Relaxed crystal structures

MgMoF6 (R-3), relaxed in r2SCAN+U:
{"group": "R-3", "cell": {"a": 5.138, "c": 13.936}, "sites": [["Mg", "3a", 0, 0, 0], ["Mo", "3b", 0, 0, 0.5], ["F", "18f", 0.0039, 0.3884, 0.2507]]}

Li2MoF5 (C2/m), relaxed in r2SCAN+U:
{"group": "I2/m", "cell": {"a": 7.495, "b": 4.096, "c": 6.458, "beta": 83.72}, "sites": [["Mo", "2a", 0, 0, 0], ["F", "2b", 0, 0.5, 0], ["F", "4i", 0.2513, 0, 0.1049], ["F", "4i", 0.9293, 0, 0.3157], ["Li", "4i", 0.333, 0.5, 0.0918]]}

LiMg2F5 (C2/m), relaxed in r2SCAN+U:
{"group": "I2/m", "cell": {"a": 6.773, "b": 3.977, "c": 6.277, "beta": 92.57}, "sites": [["Li", "2a", 0, 0, 0], ["F", "2b", 0, 0.5, 0], ["F", "4i", 0.2668, 0, 0.1131], ["F", "4i", 0.9317, 0, 0.3061], ["Mg", "4i", 0.2938, 0.5, 0.0652]]}

Li2MoF5 (C2/m), relaxed in r2SCAN:
{"group": "I2/m", "cell": {"a": 7.521, "b": 4.068, "c": 6.441, "beta": 83.99}, "sites": [["Mo", "2a", 0, 0, 0], ["F", "2b", 0, 0.5, 0], ["F", "4i", 0.25, 0, 0.1041], ["F", "4i", 0.9309, 0, 0.3148], ["Li", "4i", 0.3326, 0.5, 0.0906]]}

Li2MoF4 (C2/m), relaxed in r2SCAN+U:
{"group": "C2/m", "cell": {"a": 10.065, "b": 7.148, "c": 5.965, "beta": 109.34}, "sites": [["Li", "8j", 0.1269, 0.2867, 0.1607], ["Mo", "4i", 0.0596, 0, 0.7378], ["F", "4i", 0.1328, 0, 0.1947], ["F", "4i", 0.2691, 0, 0.7414], ["F", "8j", 0.0598, 0.2827, 0.8223]]}

Li2MoF5 (C2/m), relaxed in r2SCAN+U:
{"group": "I2/m", "cell": {"a": 7.537, "b": 3.019, "c": 8.586, "beta": 75.72}, "sites": [["Mo", "2a", 0, 0, 0], ["F", "4i", 0.1809, 0.5, 0.8993], ["F", "4i", 0.1437, 0, 0.1727], ["F", "2d", 0.5, 0, 0], ["Li", "4i", 0.3553, 0.5, 0.1052]]}

Li2MoF5 (I4/m), relaxed in r2SCAN+U:
{"group": "I4/m", "cell": {"a": 6.828, "c": 4.36}, "sites": [["Mo", "2a", 0, 0, 0], ["F", "2b", 0, 0, 0.5], ["F", "8h", 0.2969, 0.0492, 0], ["Li", "4d", 0, 0.5, 0.25]]}
